Relaxed structures: P3121 GeO2(10-10) on I-42d CuBS2(103)

3 cells of GeO2(10-10) on 2 of CuBS2(103), with [1-210] along [010]; the film is strained by +2.8% and +0.9% in the plane and −1.2% along its normal. The learned potential PET-MAD placed the film on the substrate, for up to three pairs of terminations. DFT then relaxed up to 6 Å on each side of the interface, with the rest of the substrate held and the rest of the film rigid, and the same atoms of each slab alone.

The interface (28 B, 28 Cu, 45 Ge, 90 O and 56 S atoms), relaxed in r2SCAN+rVV10:
247
Lattice="4.9743 0 0 0 17.4331 0 0 0 51.2" pbc="T T F"
S 4.238 2.292 6.585
S 1.751 11.009 6.585
Cu 2.61 3.634 6.827
Cu 0.122 12.35 6.827
S 1.152 7.346 6.967
S 3.639 16.063 6.967
Cu 2.885 0.681 7.342
Cu 0.398 9.398 7.342
S 0.986 4.412 7.963
B 0.377 6.157 8.024
S 3.473 13.129 7.963
B 2.864 14.873 8.024
B 4.932 2.713 8.29
B 2.445 11.429 8.29
S 1.232 1.282 8.752
Cu 2.366 8.104 8.783
S 3.719 9.999 8.752
Cu 4.853 16.821 8.783
S 4.014 6.516 9.291
S 1.527 15.232 9.291
Cu 2.5 4.856 9.584
Cu 0.013 13.572 9.584
S 3.738 2.974 9.81
S 1.251 11.691 9.81
B 2.47 1.548 10.235
B 4.957 10.265 10.235
S 0.994 8.628 10.556
S 3.481 17.345 10.556
B 4.972 7.001 10.916
B 2.485 15.717 10.916
S 1.248 5.566 11.347
S 3.735 14.282 11.347
Cu 0.002 3.692 11.543
Cu 2.489 12.409 11.543
S 1.507 2.048 11.856
S 3.994 10.764 11.856
Cu 0 0.401 12.178
Cu 2.487 9.117 12.178
S 3.731 7.245 12.363
S 1.244 15.962 12.363
B 2.487 5.824 12.821
B 0 14.54 12.821
S 3.468 4.177 13.142
S 0.981 12.893 13.142
B 2.487 2.53 13.463
B 0 11.246 13.463
S 3.731 1.108 13.921
S 1.244 9.825 13.921
Cu 0 7.953 14.106
Cu 2.487 16.669 14.106
S 1.507 6.306 14.428
S 3.994 15.022 14.428
Cu 0 4.659 14.749
Cu 2.487 13.375 14.749
S 1.244 2.787 14.935
S 3.731 11.504 14.935
B 0 1.365 15.392
B 2.487 10.082 15.392
S 3.468 8.435 15.713
S 0.981 17.151 15.713
B 2.487 6.788 16.035
B 0 15.505 16.035
S 3.731 5.366 16.492
S 1.244 14.083 16.492
Cu 2.487 3.494 16.678
Cu 0 12.211 16.678
S 3.994 1.847 16.999
S 1.507 10.564 16.999
Cu 2.487 0.2 17.321
Cu 0 8.917 17.321
S 1.244 7.045 17.506
S 3.731 15.762 17.506
B 0 5.623 17.964
B 2.487 14.34 17.964
S 0.981 3.976 18.285
S 3.468 12.693 18.285
B 0.019 2.301 18.572
B 2.466 11.061 18.616
S 1.24 0.853 18.996
S 3.708 9.638 19.033
Cu 2.48 7.767 19.247
Cu 0.003 16.413 19.287
S 3.983 6.124 19.593
S 1.534 14.807 19.635
Cu 2.456 4.479 19.933
S 3.745 2.559 19.98
Cu 4.902 13.255 20.002
S 1.192 11.353 20.064
B 2.486 1.119 20.465
B 4.916 9.924 20.523
S 0.963 8.299 20.829
S 3.5 16.916 20.898
B 4.944 6.686 21.242
B 2.488 15.293 21.336
Cu 0.331 3.325 21.555
S 1.284 5.35 21.678
S 3.745 13.898 21.837
Cu 2.386 12.067 21.857
S 1.657 1.618 22.026
S 3.886 10.419 22.058
Cu 0.122 0.038 22.388
Cu 2.454 8.754 22.474
S 3.496 3.889 22.825
S 3.833 7.016 22.774
S 1.301 15.591 22.819
B 2.667 5.552 23.25
B 0.118 14.143 23.357
S 0.993 12.466 23.556
B 4.687 11 23.831
S 1.094 9.474 24.135
S 4.479 1.292 24.201
B 3.822 2.988 24.326
O 2.128 5.704 24.524
O 3.698 11.208 24.724
Ge 4.58 14.597 25.43
O 2.893 15.154 25.515
O 3.642 3.475 25.551
O 2.215 0.676 25.676
Ge 0.862 1.771 25.879
Ge 2.378 4.646 25.917
O 3.39 8.776 25.872
Ge 0.139 8.648 26.049
Ge 2.562 10.34 25.954
O 1.096 3.502 26.102
O 0.394 16.026 26.182
Ge 2.075 16.444 26.335
O 4.906 13.3 26.625
O 0.164 7.041 26.779
O 1.03 9.879 26.897
O 0.087 1.23 27.286
O 3.012 11.278 27.344
O 2.762 5.45 27.384
Ge 3.98 12.587 27.936
O 2.763 16.772 27.918
Ge 3.887 6.664 27.984
Ge 3.712 0.784 28.241
O 2.758 2.236 28.43
O 2.882 13.866 28.434
O 2.946 8.049 28.465
O 4.809 5.999 29.298
O 4.838 11.865 29.311
O 4.699 0.368 29.603
O 0.537 3.278 29.735
O 0.579 14.936 29.675
O 0.554 9.054 29.767
Ge 2.167 2.738 29.998
Ge 2.21 8.541 29.975
Ge 2.215 14.353 29.962
Ge 4.675 4.652 30.401
Ge 4.675 10.463 30.401
Ge 4.675 16.274 30.401
O 3.034 4.11 30.655
O 3.034 9.921 30.655
O 3.034 15.732 30.655
O 2.351 1.318 30.997
O 2.351 7.129 30.997
O 2.351 12.94 30.997
O 0.32 5.194 31.942
O 0.32 11.005 31.942
O 0.32 16.816 31.942
Ge 1.31 0.788 32.296
Ge 1.31 6.599 32.296
Ge 1.31 12.411 32.296
O 0.324 2.197 32.647
O 0.324 8.008 32.647
O 0.324 13.819 32.647
O 2.35 0.254 33.593
O 2.35 6.065 33.593
O 2.35 11.876 33.593
O 3.033 3.273 33.939
O 3.033 9.084 33.939
O 3.033 14.895 33.939
Ge 4.676 2.732 34.19
Ge 4.676 8.543 34.19
Ge 4.676 14.355 34.19
Ge 2.188 4.652 34.618
Ge 2.188 10.463 34.618
Ge 2.188 16.274 34.618
O 0.546 4.11 34.872
O 0.546 9.921 34.872
O 0.546 15.732 34.872
O 4.838 1.318 35.214
O 4.838 7.129 35.214
O 4.838 12.94 35.214
O 2.808 5.194 36.16
O 2.808 11.005 36.16
O 2.808 16.816 36.16
Ge 3.797 0.788 36.513
Ge 3.797 6.599 36.513
Ge 3.797 12.411 36.513
O 2.812 2.197 36.864
O 2.812 8.008 36.864
O 2.812 13.819 36.864
O 4.837 0.254 37.81
O 4.837 6.065 37.81
O 4.837 11.876 37.81
O 0.546 3.273 38.156
O 0.546 9.084 38.156
O 0.546 14.895 38.156
Ge 2.189 2.732 38.407
Ge 2.189 8.543 38.407
Ge 2.189 14.355 38.407
Ge 4.675 4.652 38.836
Ge 4.675 10.463 38.836
Ge 4.675 16.274 38.836
O 3.034 4.11 39.089
O 3.034 9.921 39.089
O 3.034 15.732 39.089
O 2.351 1.318 39.431
O 2.351 7.129 39.431
O 2.351 12.94 39.431
O 0.333 5.202 40.367
O 0.333 11.013 40.367
O 0.333 16.824 40.367
Ge 1.238 0.845 40.7
Ge 1.238 6.656 40.7
Ge 1.238 12.467 40.7
O 0.196 2.257 40.878
O 0.196 8.068 40.878
O 0.196 13.879 40.878
O 2.051 0.453 42.176
O 2.897 3.392 42.231
O 2.051 6.264 42.176
O 2.897 9.203 42.231
O 2.051 12.075 42.176
O 2.897 15.014 42.231
Ge 4.5 2.724 42.407
Ge 4.5 8.535 42.407
Ge 4.5 14.346 42.407
O 0.362 3.976 43.288
O 0.362 9.787 43.288
O 0.362 15.598 43.288
O 4.412 1.259 43.4
O 4.412 7.07 43.4
O 4.412 12.881 43.4
Ge 2.749 0.815 43.736
Ge 2.021 3.727 43.732
Ge 2.749 6.626 43.736
Ge 2.021 9.538 43.732
Ge 2.749 12.438 43.736
Ge 2.021 15.349 43.732
O 2.099 2.197 44.618
O 2.595 5.123 44.616
O 2.099 8.008 44.618
O 2.595 10.934 44.616
O 2.099 13.819 44.618
O 2.595 16.745 44.616

The strained slab of P3121 GeO2(10-10) alone (45 Ge and 90 O atoms), relaxed in r2SCAN+rVV10:
135
Lattice="4.9743 0 0 0 17.4331 0 0 0 33.6" pbc="T T F"
O 1.089 11.437 6.941
O 1.237 0.164 7.415
O 1.681 3.035 7.838
O 2.717 15.088 8.017
O 2.33 8.929 8.071
Ge 0.663 1.671 8.16
Ge 1.522 10.502 8.197
O 3.858 1.793 8.273
Ge 1.696 16.389 8.615
O 4.574 4.275 8.821
O 4.453 7.121 8.829
O 4.521 12.938 8.847
Ge 3.013 3.411 8.949
Ge 3.606 8.596 9.195
O 4.745 10.04 9.209
Ge 3.888 14.539 9.212
O 0.231 15.706 9.33
O 2.302 11.098 9.746
O 0.688 1.151 9.843
O 2.429 4.931 9.831
Ge 4.057 5.689 9.776
Ge 3.963 11.623 9.838
O 2.812 16.955 9.889
Ge 3.968 0.8 10.245
O 3.002 2.347 10.61
O 2.956 13.998 10.636
O 2.895 8.077 10.705
O 4.76 5.887 11.384
O 4.653 11.757 11.442
O 4.525 0.365 11.844
O 0.563 3.24 11.995
O 0.552 9.057 12.005
O 0.576 14.89 11.986
Ge 2.208 2.741 12.216
Ge 2.207 8.556 12.217
Ge 2.241 14.372 12.188
Ge 4.69 4.656 12.622
Ge 4.69 10.467 12.622
Ge 4.69 16.278 12.622
O 3.048 4.114 12.876
O 3.048 9.925 12.876
O 3.048 15.736 12.876
O 2.366 1.323 13.218
O 2.366 7.133 13.218
O 2.366 12.945 13.218
O 0.335 5.199 14.164
O 0.335 11.01 14.164
O 0.335 16.821 14.164
Ge 1.324 0.793 14.517
Ge 1.324 6.604 14.517
Ge 1.324 12.415 14.517
O 0.339 2.202 14.868
O 0.339 8.013 14.868
O 0.339 13.824 14.868
O 2.364 0.258 15.814
O 2.364 6.069 15.814
O 2.364 11.88 15.814
O 3.048 3.277 16.16
O 3.048 9.089 16.16
O 3.048 14.9 16.16
Ge 4.691 2.737 16.411
Ge 4.691 8.548 16.411
Ge 4.691 14.359 16.411
Ge 2.202 4.656 16.84
Ge 2.202 10.467 16.84
Ge 2.202 16.278 16.84
O 0.561 4.114 17.093
O 0.561 9.925 17.093
O 0.561 15.736 17.093
O 4.853 1.323 17.435
O 4.853 7.133 17.435
O 4.853 12.945 17.435
O 2.822 5.199 18.381
O 2.822 11.01 18.381
O 2.822 16.821 18.381
Ge 3.812 0.793 18.734
Ge 3.812 6.604 18.734
Ge 3.812 12.415 18.734
O 2.826 2.202 19.085
O 2.826 8.013 19.085
O 2.826 13.824 19.085
O 4.851 0.258 20.031
O 4.851 6.069 20.031
O 4.851 11.88 20.031
O 0.561 3.277 20.377
O 0.561 9.089 20.377
O 0.561 14.9 20.377
Ge 2.204 2.737 20.628
Ge 2.204 8.548 20.628
Ge 2.204 14.359 20.628
Ge 4.69 4.656 21.057
Ge 4.69 10.467 21.057
Ge 4.69 16.278 21.057
O 3.048 4.114 21.31
O 3.048 9.925 21.31
O 3.048 15.736 21.31
O 2.366 1.323 21.652
O 2.366 7.133 21.652
O 2.366 12.945 21.652
O 0.347 5.207 22.588
O 0.347 11.018 22.588
O 0.347 16.829 22.588
Ge 1.253 0.849 22.921
Ge 1.253 6.66 22.921
Ge 1.253 12.471 22.921
O 0.21 2.261 23.099
O 0.21 8.072 23.099
O 0.21 13.883 23.099
O 2.066 0.458 24.397
O 2.066 6.269 24.397
O 2.066 12.08 24.397
O 2.911 3.397 24.452
O 2.911 9.208 24.452
O 2.911 15.019 24.452
Ge 4.514 2.728 24.629
Ge 4.514 8.539 24.629
Ge 4.514 14.35 24.629
O 0.377 3.98 25.509
O 0.377 9.791 25.509
O 0.377 15.602 25.509
O 4.426 1.263 25.621
O 4.426 7.074 25.621
O 4.426 12.885 25.621
Ge 2.763 0.82 25.957
Ge 2.035 3.731 25.953
Ge 2.763 6.631 25.957
Ge 2.035 9.542 25.953
Ge 2.763 12.442 25.957
Ge 2.035 15.353 25.953
O 2.113 2.202 26.839
O 2.61 5.127 26.837
O 2.113 8.013 26.839
O 2.61 10.938 26.837
O 2.113 13.824 26.839
O 2.61 16.749 26.837

The interface (28 B, 28 Cu, 45 Ge, 90 O and 56 S atoms), relaxed in r2SCAN+rVV10:
247
Lattice="4.9743 0 0 0 17.4331 0 0 0 51.84" pbc="T T F"
S 1.217 3.011 6.666
S 3.704 11.728 6.666
S 0.95 0.048 7.469
S 3.437 8.765 7.469
B 0.415 1.846 7.677
B 2.902 10.563 7.677
Cu 2.372 3.895 8.392
S 3.719 5.816 8.378
Cu 4.859 12.611 8.392
S 1.231 14.533 8.378
B 2.723 7.382 8.496
B 0.236 16.099 8.496
S 4.021 2.274 8.91
S 1.534 10.991 8.91
Cu 2.428 0.672 9.152
Cu 4.916 9.389 9.152
S 1.145 7.501 9.387
S 3.632 16.218 9.387
B 4.961 5.953 9.861
B 2.474 14.669 9.861
S 1.003 4.37 10.16
S 3.49 13.086 10.16
B 4.944 2.75 10.523
B 2.457 11.467 10.523
S 1.23 1.325 10.956
S 3.717 10.041 10.956
Cu 2.493 8.133 11.087
Cu 0.006 16.85 11.087
S 3.993 6.484 11.468
S 1.506 15.2 11.468
Cu 2.47 4.859 11.788
Cu 4.957 13.575 11.788
S 3.721 2.995 11.988
S 1.234 11.712 11.988
B 2.487 1.565 12.424
B 0 10.282 12.424
S 0.981 8.635 12.745
S 3.468 17.352 12.745
B 0 6.988 13.067
B 2.487 15.705 13.067
S 1.244 5.566 13.524
S 3.731 14.283 13.524
Cu 0 3.695 13.71
Cu 2.487 12.411 13.71
S 1.507 2.048 14.031
S 3.994 10.764 14.031
Cu 0 0.401 14.352
Cu 2.487 9.117 14.352
S 3.731 7.245 14.538
S 1.244 15.962 14.538
B 2.487 5.824 14.995
B 0 14.54 14.995
S 3.468 4.177 15.317
S 0.981 12.893 15.317
B 2.487 2.53 15.638
B 0 11.246 15.638
S 3.731 1.108 16.096
S 1.244 9.825 16.096
Cu 0 7.953 16.281
Cu 2.487 16.669 16.281
S 1.507 6.306 16.603
S 3.994 15.022 16.603
Cu 0 4.659 16.924
Cu 2.487 13.375 16.924
S 1.244 2.787 17.11
S 3.731 11.504 17.11
B 0 1.365 17.567
B 2.487 10.082 17.567
S 3.468 8.435 17.888
S 0.981 17.151 17.888
B 2.487 6.788 18.21
B 0 15.505 18.21
S 3.731 5.366 18.667
S 1.244 14.083 18.667
Cu 2.487 3.494 18.853
Cu 0 12.211 18.853
S 3.988 1.848 19.174
S 1.526 10.598 19.184
Cu 2.504 0.194 19.479
Cu 0.031 8.939 19.462
S 1.236 7.049 19.662
S 3.747 15.761 19.706
B 4.953 5.624 20.102
B 2.494 14.332 20.131
S 0.978 3.979 20.454
S 3.513 12.72 20.538
B 4.97 2.345 20.785
B 2.503 11.059 20.82
S 1.227 0.871 21.205
S 3.735 9.613 21.183
Cu 2.406 7.812 21.445
Cu 4.931 16.445 21.524
S 3.978 6.194 21.659
S 1.617 14.864 21.804
Cu 2.529 4.458 22.102
S 3.711 2.576 22.264
S 1.231 11.303 22.289
Cu 0.001 13.223 22.279
B 2.421 1.122 22.683
B 4.934 9.822 22.691
B 0.393 6.569 22.85
B 2.99 15.369 22.993
S 1.017 8.275 23.143
S 3.559 17.067 23.191
S 1.195 5.266 23.712
Cu 4.586 3.672 23.972
Cu 2.316 11.972 24.062
S 3.782 14.101 24.056
S 3.946 10.314 24.236
S 1.508 1.652 24.3
Cu 2.953 8.569 25.067
Cu 4.527 1.559 25.253
O 2.546 1.052 25.498
O 1.139 15.91 25.709
O 2.248 7.065 25.789
O 1.919 12.711 25.769
Ge 4.591 15.078 26.071
Ge 4.791 3.974 26.275
O 1.407 9.979 26.335
O 1.557 4.311 26.476
Ge 4.675 9.581 26.48
Ge 2.088 17.095 26.602
O 3.681 16.417 26.757
Ge 2.407 5.79 26.925
Ge 2.189 11.48 26.926
O 4.666 2.301 27.187
O 4.557 13.807 27.242
O 4.031 5.207 27.296
O 3.836 10.919 27.254
O 4.564 8.068 27.357
O 1.54 0.327 28.093
O 1.748 6.293 28.488
O 1.602 12.034 28.48
Ge 0.605 1.778 28.581
Ge 0.622 7.592 28.698
Ge 0.552 13.411 28.669
O 1.589 3.137 29.02
O 1.461 9.098 29.036
O 1.457 14.885 28.989
O 4.516 1.21 29.845
O 4.448 12.925 29.948
O 4.496 7.101 29.963
O 3.782 4.274 30.336
O 3.771 10.11 30.316
O 3.752 15.929 30.288
Ge 2.116 15.379 30.545
Ge 2.13 3.766 30.554
Ge 2.13 9.579 30.561
Ge 4.613 5.679 30.971
Ge 4.613 11.49 30.971
Ge 4.613 17.302 30.971
O 1.28 5.137 31.224
O 1.28 10.948 31.224
O 1.28 16.759 31.224
O 1.963 2.346 31.566
O 1.963 8.157 31.566
O 1.963 13.968 31.566
O 3.994 0.411 32.512
O 3.994 6.222 32.512
O 3.994 12.033 32.512
Ge 3.004 1.816 32.865
Ge 3.004 7.627 32.865
Ge 3.004 13.438 32.865
O 3.99 3.225 33.216
O 3.99 9.036 33.216
O 3.99 14.847 33.216
O 1.964 1.281 34.162
O 1.964 7.092 34.162
O 1.964 12.903 34.162
O 1.281 4.301 34.508
O 1.281 10.112 34.508
O 1.281 15.923 34.508
Ge 4.612 3.76 34.759
Ge 4.612 9.571 34.759
Ge 4.612 15.382 34.759
Ge 2.126 5.679 35.188
Ge 2.126 11.49 35.188
Ge 2.126 17.302 35.188
O 3.767 5.137 35.441
O 3.767 10.948 35.441
O 3.767 16.759 35.441
O 4.45 2.346 35.783
O 4.45 8.157 35.783
O 4.45 13.968 35.783
O 1.506 0.411 36.729
O 1.506 6.222 36.729
O 1.506 12.033 36.729
Ge 0.517 1.816 37.082
Ge 0.517 7.627 37.082
Ge 0.517 13.438 37.082
O 1.502 3.225 37.433
O 1.502 9.036 37.433
O 1.502 14.847 37.433
O 4.451 1.281 38.379
O 4.451 7.092 38.379
O 4.451 12.903 38.379
O 3.768 4.301 38.725
O 3.768 10.112 38.725
O 3.768 15.923 38.725
Ge 2.125 3.76 38.976
Ge 2.125 9.571 38.976
Ge 2.125 15.382 38.976
Ge 4.613 5.679 39.405
Ge 4.613 11.49 39.405
Ge 4.613 17.302 39.405
O 1.28 5.137 39.658
O 1.28 10.948 39.658
O 1.28 16.759 39.658
O 1.963 2.346 40
O 1.963 8.157 40
O 1.963 13.968 40
O 3.981 0.418 40.936
O 3.981 6.229 40.936
O 3.981 12.041 40.936
Ge 3.076 1.872 41.27
Ge 3.076 7.683 41.27
Ge 3.076 13.494 41.27
O 4.118 3.284 41.447
O 4.118 9.095 41.447
O 4.118 14.906 41.447
O 2.262 1.48 42.745
O 2.262 7.292 42.745
O 2.262 13.103 42.745
O 1.417 4.42 42.8
O 1.417 10.231 42.8
O 1.417 16.042 42.8
Ge 4.788 3.751 42.977
Ge 4.788 9.562 42.977
Ge 4.788 15.373 42.977
O 3.952 5.003 43.857
O 3.952 10.814 43.857
O 3.952 16.625 43.857
O 4.876 2.286 43.969
O 4.876 8.097 43.969
O 4.876 13.908 43.969
Ge 1.565 1.843 44.305
Ge 2.293 4.754 44.301
Ge 1.565 7.654 44.305
Ge 2.293 10.565 44.301
Ge 1.565 13.465 44.305
Ge 2.293 16.376 44.301
O 1.719 0.339 45.186
O 2.215 3.225 45.188
O 1.719 6.15 45.186
O 2.215 9.036 45.188
O 1.719 11.961 45.186
O 2.215 14.847 45.188

The interface (28 B, 28 Cu, 45 Ge, 90 O and 56 S atoms), relaxed in r2SCAN+rVV10:
247
Lattice="4.9743 0 0 0 17.4331 0 0 0 53.76" pbc="T T F"
S 4.238 2.292 7.385
S 1.751 11.009 7.385
Cu 2.61 3.634 7.628
Cu 0.122 12.35 7.628
S 1.152 7.346 7.767
S 3.639 16.063 7.767
Cu 2.885 0.681 8.142
Cu 0.398 9.398 8.142
S 0.986 4.412 8.764
B 0.377 6.157 8.824
S 3.473 13.129 8.764
B 2.864 14.873 8.824
B 4.932 2.713 9.091
B 2.445 11.429 9.091
S 1.232 1.282 9.552
Cu 2.366 8.104 9.583
S 3.719 9.999 9.552
Cu 4.853 16.821 9.583
S 4.014 6.516 10.092
S 1.527 15.232 10.092
Cu 2.5 4.856 10.384
Cu 0.013 13.572 10.384
S 3.738 2.974 10.61
S 1.251 11.691 10.61
B 2.47 1.548 11.036
B 4.957 10.265 11.036
S 0.994 8.628 11.357
S 3.481 17.345 11.357
B 4.972 7.001 11.717
B 2.485 15.717 11.717
S 1.248 5.566 12.148
S 3.735 14.282 12.148
Cu 0.002 3.692 12.343
Cu 2.489 12.409 12.343
S 1.507 2.048 12.657
S 3.994 10.764 12.657
Cu 0 0.401 12.978
Cu 2.487 9.117 12.978
S 3.731 7.245 13.164
S 1.244 15.962 13.164
B 2.487 5.824 13.621
B 0 14.54 13.621
S 3.468 4.177 13.943
S 0.981 12.893 13.943
B 2.487 2.53 14.264
B 0 11.246 14.264
S 3.731 1.108 14.721
S 1.244 9.825 14.721
Cu 0 7.953 14.907
Cu 2.487 16.669 14.907
S 1.507 6.306 15.228
S 3.994 15.022 15.228
Cu 0 4.659 15.55
Cu 2.487 13.375 15.55
S 1.244 2.787 15.735
S 3.731 11.504 15.735
B 0 1.365 16.193
B 2.487 10.082 16.193
S 3.468 8.435 16.514
S 0.981 17.151 16.514
B 2.487 6.788 16.835
B 0 15.505 16.835
S 3.731 5.366 17.293
S 1.244 14.083 17.293
Cu 2.487 3.494 17.478
Cu 0 12.211 17.478
S 3.994 1.847 17.8
S 1.507 10.564 17.8
Cu 2.487 0.2 18.121
Cu 0 8.917 18.121
S 1.244 7.045 18.307
S 3.731 15.762 18.307
B 0 5.623 18.764
B 2.487 14.34 18.764
S 0.981 3.976 19.085
S 3.468 12.693 19.085
B 4.941 2.343 19.424
B 2.516 11.04 19.388
S 1.211 0.911 19.83
S 3.761 9.603 19.852
Cu 2.52 7.712 20.031
Cu 4.935 16.5 20.059
S 3.996 6.086 20.385
S 1.476 14.838 20.372
Cu 0.014 13.125 20.707
Cu 2.423 4.504 20.758
S 3.667 2.613 20.88
S 1.321 11.285 20.889
B 2.397 1.204 21.327
B 0.083 9.801 21.275
S 1.039 8.169 21.635
S 3.432 17.002 21.663
B 2.444 15.391 21.948
B 4.932 6.55 22.037
Cu 2.833 12.021 22.429
S 3.772 14.022 22.401
S 1.17 5.145 22.523
Cu 4.797 3.345 22.703
S 1.347 1.665 22.86
S 4.25 10.258 22.949
Cu 2.454 8.745 23.332
Cu 4.942 17.334 23.358
S 3.691 6.836 23.492
S 1.376 15.569 23.597
B 4.911 14.454 23.852
B 2.455 5.437 23.97
B 0.784 10.23 24.066
S 3.367 3.809 24.374
S 1.89 11.684 24.431
B 2.297 2.213 24.5
S 3.559 0.764 25.011
O 4.665 13.89 25.056
S 1.39 9.093 25.294
O 1.313 2.183 25.525
O 0.514 7.767 25.458
Ge 1.577 6.268 25.846
Ge 0.763 12.774 25.963
Ge 1.855 0.723 26.394
O 0.328 5.232 26.522
O 4.713 11.544 26.624
O 0.712 16.844 26.672
O 1.941 13.492 27.01
O 2.47 7.099 27.204
O 3.259 15.858 27.713
O 3.027 4.215 27.858
O 2.981 9.993 27.882
O 2.324 1.298 27.974
Ge 4.677 4.785 28.069
Ge 4.625 10.53 28.067
Ge 4.83 16.493 28.169
Ge 2.193 8.467 28.273
O 0.52 9.031 28.293
Ge 2.24 14.579 28.355
Ge 2.174 2.907 28.655
O 0.514 3.4 28.773
O 0.716 15.178 28.945
O 4.831 6.174 29.127
O 4.778 0.483 29.151
O 0.004 11.724 29.294
O 2.953 13.793 29.718
O 2.715 8.024 29.886
O 2.787 2.46 30.231
Ge 3.69 0.965 30.432
Ge 3.751 6.7 30.391
Ge 3.828 12.441 30.39
O 2.755 5.311 30.768
O 2.74 11.131 30.77
O 2.75 16.948 30.762
O 4.761 1.462 31.708
O 4.761 7.273 31.708
O 4.761 13.084 31.708
O 0.47 4.254 32.054
O 0.47 10.065 32.054
O 0.47 15.876 32.054
Ge 2.113 4.794 32.305
Ge 2.113 10.605 32.305
Ge 2.113 16.416 32.305
Ge 4.599 2.875 32.734
Ge 4.599 8.686 32.734
Ge 4.599 14.497 32.734
O 2.957 3.417 32.987
O 2.957 9.228 32.987
O 2.957 15.039 32.987
O 2.275 0.398 33.329
O 2.275 6.209 33.329
O 2.275 12.02 33.329
O 0.244 2.333 34.275
O 0.244 8.144 34.275
O 0.244 13.955 34.275
Ge 1.234 0.927 34.628
Ge 1.234 6.739 34.628
Ge 1.234 12.55 34.628
O 0.248 5.33 34.979
O 0.248 11.141 34.979
O 0.248 16.952 34.979
O 2.274 1.462 35.925
O 2.274 7.273 35.925
O 2.274 13.084 35.925
O 2.957 4.254 36.271
O 2.957 10.065 36.271
O 2.957 15.876 36.271
Ge 4.6 4.794 36.522
Ge 4.6 10.605 36.522
Ge 4.6 16.416 36.522
Ge 2.112 2.875 36.951
Ge 2.112 8.686 36.951
Ge 2.112 14.497 36.951
O 0.47 3.417 37.204
O 0.47 9.228 37.204
O 0.47 15.039 37.204
O 4.762 0.398 37.546
O 4.762 6.209 37.546
O 4.762 12.02 37.546
O 2.731 2.333 38.492
O 2.731 8.144 38.492
O 2.731 13.955 38.492
Ge 3.721 0.927 38.845
Ge 3.721 6.739 38.845
Ge 3.721 12.55 38.845
O 2.735 5.33 39.196
O 2.735 11.141 39.196
O 2.735 16.952 39.196
O 4.761 1.462 40.142
O 4.761 7.273 40.142
O 4.761 13.084 40.142
O 0.47 4.254 40.488
O 0.47 10.065 40.488
O 0.47 15.876 40.488
Ge 2.113 4.794 40.739
Ge 2.113 10.605 40.739
Ge 2.113 16.416 40.739
Ge 4.613 2.877 41.145
Ge 4.613 8.688 41.145
Ge 4.613 14.499 41.145
O 2.98 3.412 41.385
O 2.98 9.223 41.385
O 2.98 15.034 41.385
O 2.112 0.267 41.933
O 2.112 6.078 41.933
O 2.112 11.889 41.933
O 0.373 2.379 42.64
O 0.373 8.19 42.64
O 0.373 14.001 42.64
Ge 1.318 0.17 43.488
Ge 1.318 5.981 43.488
Ge 1.318 11.792 43.488
O 4.66 5.385 43.566
O 4.66 11.196 43.566
O 4.66 17.007 43.566
Ge 0.981 2.962 44.201
O 2.107 4.413 44.186
Ge 0.981 8.774 44.201
O 2.107 10.224 44.186
Ge 0.981 14.585 44.201
O 2.107 16.035 44.186
O 1.832 1.471 44.553
O 1.832 7.282 44.553
O 1.832 13.093 44.553
Ge 3.856 4.844 45.131
Ge 3.856 10.655 45.131
Ge 3.856 16.466 45.131
O 4.627 3.261 45.272
O 4.627 9.072 45.272
O 4.627 14.883 45.272
O 3.549 0.062 46.356
O 3.549 5.873 46.356
O 3.549 11.684 46.356
